Relaxed surfaces of NaPd5 (P6/mmm)

Miller indices refer to the conventional cell with roughly a = 5.3 Å, c = 4.4 Å. A slab's termination, or an adsorbate's site, needn't be the most stable one. Unless it was free, the lattice is the bulk crystal's, which may come from another functional.

A (10-10) slab (3 Na and 15 Pd atoms), relaxed in r2SCAN with the first 6 atoms held:
18
Lattice="4.3987 0 0 0 5.2671 0 0 0 26.9837" pbc="T T F"
Pd 2.199 0 11.971
Na 0 2.634 11.971
Pd 0 0 13.492
Pd 2.199 1.317 14.252
Pd 2.199 3.95 14.252
Pd 0 2.634 15.012
Pd 2.199 2.634 7.401
Na 0 0 7.598
Pd 0 2.634 8.954
Pd 2.199 1.319 9.689
Pd 2.199 3.948 9.689
Pd 0 0 10.514
Na 0 0 16.431
Pd 2.199 2.634 16.538
Pd 0 2.634 18.127
Pd 2.199 1.31 18.82
Pd 2.199 3.957 18.82
Pd 0 0 19.194

A (11-20) slab (5 Na and 25 Pd atoms), relaxed in r2SCAN with the first 12 atoms held:
30
Lattice="4.3987 0 0 0 9.1228 0 0 0 26.6709" pbc="T T F"
Pd 2.199 2.281 11.36
Pd 2.199 6.842 11.36
Na 0 0 12.677
Pd 0 3.041 12.677
Pd 2.199 4.561 12.677
Pd 0 6.082 12.677
Pd 2.199 2.281 13.994
Pd 2.199 6.842 13.994
Pd 2.199 0 15.311
Pd 0 1.52 15.311
Na 0 4.561 15.311
Pd 0 7.602 15.311
Na 0 0 7.533
Pd 2.199 4.561 7.496
Pd 0 3.165 7.674
Pd 0 5.957 7.674
Pd 2.199 2.275 8.705
Pd 2.199 6.848 8.705
Pd 2.199 0 9.995
Pd 0 1.505 10.065
Pd 0 7.617 10.065
Na 0 4.561 10.161
Pd 2.199 2.289 16.603
Pd 2.199 6.834 16.603
Na 0 0 17.94
Pd 0 3.061 17.897
Pd 2.199 4.561 17.91
Pd 0 6.061 17.897
Pd 2.199 2.26 19.198
Pd 2.199 6.863 19.198

A (30-31) slab (16 Na and 80 Pd atoms), relaxed in r2SCAN:
96
Lattice="5.2671 0 0 0 27.9247 0 0 0 26.3163" pbc="T T F"
Pd 2.634 2.02 7.473
Pd 1.345 24.983 8.138
Pd 3.922 24.983 8.138
Pd 1.289 10.991 8.19
Pd 3.978 10.991 8.19
Na 0 4.074 8.284
Pd 0 22.695 8.346
Pd 2.634 27.29 8.284
Pd 2.634 8.713 8.372
Pd 0 13.273 8.437
Na 2.634 18.31 8.377
Pd 2.634 6.174 8.824
Pd 0 20.14 8.838
Pd 0 26.958 9.312
Pd 2.634 12.998 9.353
Pd 1.306 15.306 9.493
Pd 3.961 15.306 9.493
Pd 1.318 1.309 9.592
Pd 3.949 1.309 9.592
Pd 2.634 3.616 9.63
Na 0 8.494 9.69
Na 2.634 22.501 9.685
Pd 0 17.559 9.761
Pd 0 24.428 10.343
Pd 2.634 10.44 10.379
Pd 1.311 5.476 10.999
Pd 3.956 5.476 10.999
Pd 2.634 7.793 11.012
Pd 2.634 17.093 11.013
Pd 1.323 19.475 11.026
Pd 3.944 19.475 11.026
Pd 0 21.786 10.998
Na 2.634 26.403 10.986
Pd 0 3.114 11.07
Na 0 12.465 11.065
Pd 2.634 14.485 11.644
Pd 0 0.477 11.665
Na 2.634 2.64 12.443
Pd 1.315 23.594 12.449
Pd 3.952 23.594 12.449
Pd 0 7.307 12.502
Pd 1.323 9.612 12.482
Pd 3.944 9.612 12.482
Pd 2.634 11.951 12.523
Na 0 16.573 12.458
Pd 2.634 21.283 12.536
Pd 0 25.905 12.529
Pd 0 4.755 13.162
Pd 2.634 18.699 13.154
Pd 0 2.171 13.781
Pd 0 11.503 13.793
Pd 1.311 13.843 13.835
Pd 3.956 13.843 13.835
Pd 2.634 16.148 13.814
Pd 2.634 25.474 13.788
Na 2.634 6.881 13.858
Na 0 20.814 13.874
Pd 1.318 27.785 13.867
Pd 3.949 27.785 13.867
Pd 0 8.969 14.672
Pd 2.634 22.977 14.651
Pd 2.634 20.34 15.246
Pd 2.634 1.668 15.318
Pd 1.311 3.979 15.29
Pd 3.956 3.979 15.29
Pd 0 6.362 15.304
Na 2.634 10.989 15.251
Pd 0 15.661 15.304
Pd 1.322 17.978 15.317
Pd 3.945 17.978 15.317
Na 0 24.976 15.33
Pd 0 13.014 15.937
Pd 2.634 26.951 15.974
Na 0 0.953 16.631
Pd 2.634 5.895 16.555
Na 2.634 14.96 16.626
Pd 0 19.838 16.687
Pd 1.316 22.145 16.724
Pd 3.951 22.145 16.724
Pd 1.328 8.148 16.823
Pd 3.939 8.148 16.823
Pd 0 10.456 16.963
Pd 2.634 24.421 17.004
Pd 2.634 3.314 17.478
Pd 0 17.28 17.493
Na 0 5.144 17.939
Pd 2.634 10.182 17.879
Pd 0 14.741 17.944
Pd 2.634 0.759 17.97
Na 2.634 19.38 18.033
Pd 0 24.089 18.032
Pd 1.345 12.463 18.127
Pd 3.922 12.463 18.127
Pd 1.289 26.396 18.178
Pd 3.978 26.396 18.178
Pd 0 21.434 18.844

A (20-21) slab (12 Na and 60 Pd atoms), relaxed in r2SCAN:
72
Lattice="10.2537 0 0 -2.7056 10.1807 0 0 0 26.9684" pbc="T T F"
Na 0.224 0.06 7.682
Pd 3.685 3.695 8.289
Pd 2.335 8.8 8.267
Pd 6.936 0.501 8.435
Pd 6.255 2.99 8.438
Pd 1.155 3.058 8.407
Pd 5.559 5.594 8.434
Pd -0.179 8.103 8.408
Pd 4.914 8.094 8.436
Pd 8.771 2.338 8.913
Pd 7.424 7.411 8.903
Na 2.566 6.134 9.549
Na 3.961 1.047 9.563
Pd 7.599 4.742 9.942
Pd 6.189 9.819 10.059
Pd 0.539 1.503 10.442
Pd -0.81 6.592 10.449
Pd -1.497 9.138 10.44
Pd -0.131 4.051 10.456
Pd 5.031 4.063 10.519
Pd 3.644 9.141 10.504
Pd 2.42 3.356 10.781
Pd 1.048 8.464 10.795
Na 7.525 2.02 11.483
Na 6.186 7.071 11.466
Pd 2.405 0.632 12.172
Pd 1.038 5.731 12.201
Pd 8.702 5.037 12.412
Pd 7.378 10.135 12.432
Pd 4.288 2.503 12.488
Pd 3.601 5.042 12.484
Pd 2.927 7.592 12.489
Pd 2.264 10.138 12.492
Pd 4.831 9.452 12.834
Pd 6.165 4.368 12.873
Na 1.071 3.005 13.477
Na -0.287 8.103 13.491
Pd 6.207 1.656 14.135
Pd 4.873 6.74 14.096
Pd 3.66 0.973 14.536
Pd 8.774 0.97 14.476
Pd 8.111 3.516 14.48
Pd 7.437 6.066 14.484
Pd 6.75 8.605 14.481
Pd 2.336 6.071 14.557
Pd 1.085 0.295 14.797
Pd -0.254 5.377 14.768
Na 4.852 4.037 15.503
Na 3.513 9.088 15.485
Pd -0.264 2.644 16.173
Pd -1.636 7.753 16.187
Pd 6.006 7.045 16.449
Pd 2.281 1.97 16.529
Pd 7.394 1.967 16.464
Pd 1.594 4.516 16.519
Pd 0.915 7.057 16.512
Pd 0.245 9.605 16.527
Pd 4.849 1.289 16.909
Pd 3.439 6.366 17.026
Na 8.472 4.974 17.42
Na 7.077 10.061 17.405
Pd 3.614 3.697 18.065
Pd 2.267 8.77 18.055
Pd 6.807 0.426 18.534
Pd 6.124 3.014 18.532
Pd 5.479 5.515 18.534
Pd 4.783 8.118 18.53
Pd 0.963 3.005 18.561
Pd -0.371 8.05 18.562
Pd 8.703 2.308 18.702
Pd 7.353 7.413 18.68
Na 3.266 0.867 19.286
